Relaxed structures: PtSeS on SnSb2Te4

In the stack, the two sheets are strained by up to about 3% to share a cell.

The stack (Pt4S4Sb6Se4Sn3Te12), relaxed in r2SCAN+rVV10:
33
Lattice="7.3497 0 0 3.6749 6.3651 0 0 0 30.9953" pbc="T T F"
Te 0.002 0 6.916
Te 3.676 2.121 6.915
Te 7.352 4.243 6.917
Sb 4.901 0.001 8.606
Sb 1.228 2.121 8.605
Sb 4.902 4.245 8.606
Te 2.452 0 10.61
Te 6.125 2.122 10.613
Te 2.452 4.243 10.613
Sn 3.678 2.123 12.532
Sn 7.35 4.244 12.53
Sn 3.676 6.364 12.532
Te 4.906 0.006 14.441
Te 1.226 2.122 14.445
Te 4.896 4.236 14.437
Sb 6.143 2.122 16.456
Sb 9.792 4.254 16.455
Sb 6.12 6.354 16.453
Te 3.657 2.109 18.104
Te 0.014 0.002 18.162
Te 7.356 4.252 18.174
S 7.659 2.288 21.445
S 5.816 5.477 21.447
S 9.487 5.471 21.447
S 3.992 2.298 21.479
Pt 0.303 0.168 22.64
Pt 3.981 0.17 22.647
Pt 2.143 3.351 22.646
Pt 5.824 3.356 22.649
Se 2.138 1.227 23.958
Se 5.82 1.233 23.959
Se 3.982 4.413 23.96
Se 7.664 4.417 23.962
